Relaxed surfaces of Cu3N6Ba8La4O6 (Immm)

Miller indices refer to the conventional cell with roughly a = 3.9 Å, b = 11.6 Å, c = 23.9 Å. A slab's termination, or an adsorbate's site, needn't be the most stable one. Unless it was free, the lattice is the bulk crystal's, which may come from another functional.

A (001) slab with Ba6O6 beyond the crystal's formula (14 Ba, 3 Cu, 4 La, 6 N and 12 O atoms), relaxed in r2SCAN:
39
Lattice="3.8601 0 0 0 11.7134 0 0 0 30.9494" pbc="T T F"
Ba 1.93 1.953 7.922
Ba 1.93 9.76 7.922
Ba 1.93 5.857 8.116
O 0 0 8.217
O 0 3.825 8.232
O 0 7.888 8.232
Ba 0 0 10.845
O 1.93 5.857 10.767
Ba 0 3.892 10.884
Ba 0 7.821 10.884
O 1.93 1.929 11.137
O 1.93 9.785 11.137
La 1.93 1.919 13.501
La 1.93 9.794 13.501
N 0 0 13.611
N 0 3.629 13.617
Ba 1.93 5.857 13.595
N 0 8.084 13.617
Cu 0 0 15.475
Cu 0 3.646 15.475
Cu 0 8.068 15.475
N 0 0 17.338
N 0 3.629 17.332
N 0 8.084 17.332
La 1.93 1.919 17.448
Ba 1.93 5.857 17.354
La 1.93 9.794 17.448
O 1.93 1.929 19.812
O 1.93 9.785 19.812
Ba 0 0 20.104
Ba 0 3.892 20.066
Ba 0 7.821 20.066
O 1.93 5.857 20.182
O 0 0 22.733
O 0 3.825 22.718
O 0 7.888 22.718
Ba 1.93 5.857 22.833
Ba 1.93 1.953 23.028
Ba 1.93 9.76 23.028

A (001) slab with Ba12O10 beyond the crystal's formula (28 Ba, 6 Cu, 8 La, 12 N and 22 O atoms), relaxed in r2SCAN:
76
Lattice="3.8601 0 0 0 23.4268 0 0 0 30.9494" pbc="T T F"
Ba 1.93 9.174 7.217
Ba 1.93 14.252 7.217
O 0 7.854 8.036
O 0 15.572 8.036
Ba 1.93 5.637 8.15
Ba 1.93 17.79 8.15
Ba 1.93 1.9 8.178
Ba 1.93 21.527 8.178
O 0 0 8.315
O 0 3.804 8.319
O 0 19.622 8.319
O 1.93 5.888 10.736
O 1.93 17.538 10.736
Ba 0 7.899 10.825
Ba 0 11.713 10.816
Ba 0 15.528 10.825
Ba 0 0 10.999
Ba 0 3.933 11.007
Ba 0 19.494 11.007
O 1.93 1.948 11.142
O 1.93 21.479 11.142
O 1.93 9.811 11.231
O 1.93 13.616 11.231
La 1.93 9.805 13.512
N 0 11.713 13.534
La 1.93 13.622 13.512
La 1.93 1.936 13.583
Ba 1.93 5.916 13.617
N 0 8.045 13.563
N 0 15.382 13.563
Ba 1.93 17.511 13.617
La 1.93 21.49 13.583
N 0 0 13.674
N 0 3.609 13.666
N 0 19.817 13.666
Cu 0 8.05 15.427
Cu 0 11.713 15.413
Cu 0 15.377 15.427
Cu 0 0 15.537
Cu 0 3.663 15.522
Cu 0 19.763 15.522
Ba 1.93 5.797 17.332
N 0 8.104 17.284
N 0 11.713 17.275
N 0 15.323 17.284
Ba 1.93 17.629 17.332
N 0 0 17.415
La 1.93 1.908 17.438
N 0 3.668 17.386
La 1.93 9.777 17.366
La 1.93 13.65 17.366
N 0 19.758 17.386
La 1.93 21.519 17.438
O 1.93 1.902 19.718
O 1.93 21.525 19.718
O 1.93 9.765 19.807
O 1.93 13.661 19.807
Ba 0 7.781 19.943
Ba 0 15.646 19.943
Ba 0 11.713 19.95
Ba 0 0 20.134
Ba 0 3.815 20.124
Ba 0 19.612 20.124
O 1.93 5.825 20.213
O 1.93 17.602 20.213
O 0 7.909 22.631
O 0 11.713 22.634
O 0 15.518 22.631
Ba 1.93 6.077 22.799
Ba 1.93 9.813 22.772
Ba 1.93 13.613 22.772
Ba 1.93 17.35 22.799
O 0 3.859 22.913
O 0 19.568 22.913
Ba 1.93 2.539 23.733
Ba 1.93 20.888 23.733

A (001) slab with Ba10O8 beyond the crystal's formula (26 Ba, 6 Cu, 8 La, 12 N and 20 O atoms), relaxed in r2SCAN:
72
Lattice="3.8601 0 0 0 23.4268 0 0 0 30.9494" pbc="T T F"
Ba 1.93 20.819 7.138
O 0 19.541 7.984
Ba 1.93 6.165 8.124
Ba 1.93 9.854 8.24
Ba 1.93 13.619 8.235
Ba 1.93 17.334 8.156
O 0 7.799 8.291
O 0 11.66 8.325
O 0 15.493 8.319
O 1.93 5.793 10.626
O 1.93 17.617 10.717
Ba 0 0.024 10.844
Ba 0 19.638 10.821
Ba 0 3.777 10.939
Ba 0 7.755 11.032
Ba 0 11.716 11.027
Ba 0 15.664 11.021
O 1.93 9.737 11.102
O 1.93 13.67 11.114
O 1.93 1.892 11.318
O 1.93 21.548 11.255
N 0 3.682 13.537
La 1.93 21.517 13.528
La 1.93 1.89 13.58
La 1.93 9.773 13.593
La 1.93 13.657 13.59
Ba 1.93 17.639 13.627
N 0 19.751 13.559
N 0 23.422 13.551
Ba 1.93 5.804 13.679
N 0 8.092 13.672
N 0 11.701 13.659
N 0 15.315 13.664
Cu 0 3.68 15.42
Cu 0 19.762 15.427
Cu 0 23.422 15.43
Cu 0 8.033 15.53
Cu 0 11.718 15.52
Cu 0 15.378 15.523
N 0 0.013 17.29
N 0 3.621 17.277
Ba 1.93 5.91 17.27
Ba 1.93 17.501 17.322
N 0 19.825 17.285
La 1.93 1.94 17.357
N 0 8.031 17.412
La 1.93 9.823 17.369
N 0 11.718 17.398
La 1.93 13.624 17.421
N 0 15.389 17.39
La 1.93 21.483 17.359
O 1.93 9.822 19.631
O 1.93 13.592 19.694
O 1.93 1.976 19.848
O 1.93 21.47 19.835
Ba 0 3.958 19.917
Ba 0 19.476 19.928
Ba 0 23.424 19.922
Ba 0 7.936 20.011
Ba 0 11.69 20.105
Ba 0 15.502 20.128
O 1.93 17.523 20.232
O 1.93 5.921 20.324
O 0 0.054 22.624
O 0 19.647 22.63
Ba 1.93 1.86 22.709
O 0 3.914 22.659
Ba 1.93 21.521 22.714
Ba 1.93 5.549 22.825
Ba 1.93 17.806 22.793
O 0 15.599 22.965
Ba 1.93 14.321 23.811

A (001) slab (8 Ba, 3 Cu, 4 La, 6 N and 6 O atoms), relaxed in r2SCAN:
27
Lattice="3.8601 0 0 0 11.7134 0 0 0 24.9204" pbc="T T F"
Ba 0 0 7.91
Ba 0 3.925 7.963
Ba 0 7.788 7.963
O 1.93 5.857 8.164
O 1.93 1.915 8.279
O 1.93 9.799 8.279
N 0 0 10.579
La 1.93 1.918 10.556
N 0 3.629 10.59
N 0 8.084 10.59
La 1.93 9.795 10.556
Ba 1.93 5.857 10.678
Cu 0 0 12.46
Cu 0 3.646 12.46
Cu 0 8.067 12.46
Ba 1.93 5.857 14.243
N 0 0 14.342
N 0 3.629 14.33
N 0 8.084 14.33
La 1.93 1.918 14.364
La 1.93 9.795 14.364
O 1.93 1.915 16.641
O 1.93 9.799 16.641
O 1.93 5.857 16.757
Ba 0 0 17.01
Ba 0 3.925 16.958
Ba 0 7.788 16.958

A (001) slab with Ba8Cu3La4N6O4 beyond the crystal's formula (32 Ba, 12 Cu, 16 La, 24 N and 22 O atoms), relaxed in r2SCAN:
106
Lattice="3.8601 0 0 0 23.4268 0 0 0 36.7783" pbc="T T F"
Ba 0 3.532 7.921
Ba 0 8.185 7.94
Ba 0 11.872 7.99
Ba 0 15.678 8.037
Ba 0 19.452 8.022
Ba 0 23.265 7.963
O 1.93 17.564 8.246
O 1.93 1.85 8.266
O 1.93 9.864 8.29
O 1.93 13.683 8.349
O 1.93 21.451 8.325
N 0 3.612 10.482
N 0 8.101 10.504
La 1.93 1.859 10.611
Ba 1.93 5.855 10.647
La 1.93 9.852 10.637
N 0 11.725 10.587
La 1.93 13.676 10.649
N 0 19.784 10.631
La 1.93 21.461 10.624
N 0 23.415 10.557
N 0 15.354 10.653
Ba 1.93 17.57 10.777
Cu 0 3.66 12.376
Cu 0 8.056 12.398
Cu 0 23.408 12.446
Cu 0 11.732 12.477
Cu 0 15.364 12.527
Cu 0 19.769 12.505
N 0 3.628 14.239
Ba 1.93 5.865 14.2
La 1.93 1.923 14.335
N 0 8.09 14.263
N 0 11.72 14.34
Ba 1.93 17.559 14.336
N 0 23.419 14.305
La 1.93 9.799 14.361
La 1.93 13.625 14.43
N 0 15.338 14.385
N 0 19.793 14.361
La 1.93 21.503 14.403
O 1.93 1.961 16.699
O 1.93 9.761 16.728
O 1.93 13.635 16.794
O 1.93 21.494 16.762
Ba 0 3.931 16.89
O 1.93 5.864 16.91
Ba 0 7.801 16.909
Ba 0 0.022 16.993
Ba 0 11.689 17.043
Ba 0 15.6 17.009
O 1.93 17.562 16.985
Ba 0 19.517 16.987
Ba 1.93 5.881 19.735
O 0 0.009 19.793
Ba 1.93 1.97 19.769
Ba 1.93 17.548 19.785
Ba 1.93 21.48 19.791
Ba 1.93 9.769 19.869
O 0 11.706 19.868
Ba 1.93 13.639 19.888
O 0 3.935 19.985
O 0 19.503 20.017
O 0 7.809 20.05
O 0 15.61 20.079
La 0 3.945 22.348
Ba 0 0.011 22.442
N 1.93 2.232 22.393
N 1.93 5.851 22.439
La 0 7.771 22.417
La 0 15.647 22.443
La 0 19.494 22.376
N 1.93 21.204 22.418
N 1.93 9.48 22.515
N 1.93 13.942 22.539
N 1.93 17.578 22.474
Ba 0 11.705 22.578
Cu 1.93 2.206 24.251
Cu 1.93 5.839 24.302
Cu 1.93 17.589 24.332
Cu 1.93 21.228 24.273
Cu 1.93 9.514 24.381
Cu 1.93 13.91 24.402
Ba 0 0 26.001
N 1.93 2.216 26.125
La 0 3.894 26.129
La 0 7.718 26.141
Ba 0 11.715 26.131
N 1.93 21.213 26.147
N 1.93 5.845 26.191
La 0 15.711 26.167
N 1.93 17.582 26.222
La 0 19.535 26.155
N 1.93 9.469 26.275
N 1.93 13.958 26.296
O 0 3.887 28.43
O 0 0.006 28.532
O 0 7.706 28.488
O 0 15.72 28.512
O 0 19.546 28.453
Ba 1.93 1.892 28.741
Ba 1.93 5.698 28.788
Ba 1.93 9.385 28.838
Ba 1.93 17.732 28.815
Ba 1.93 21.545 28.756
Ba 1.93 14.038 28.858
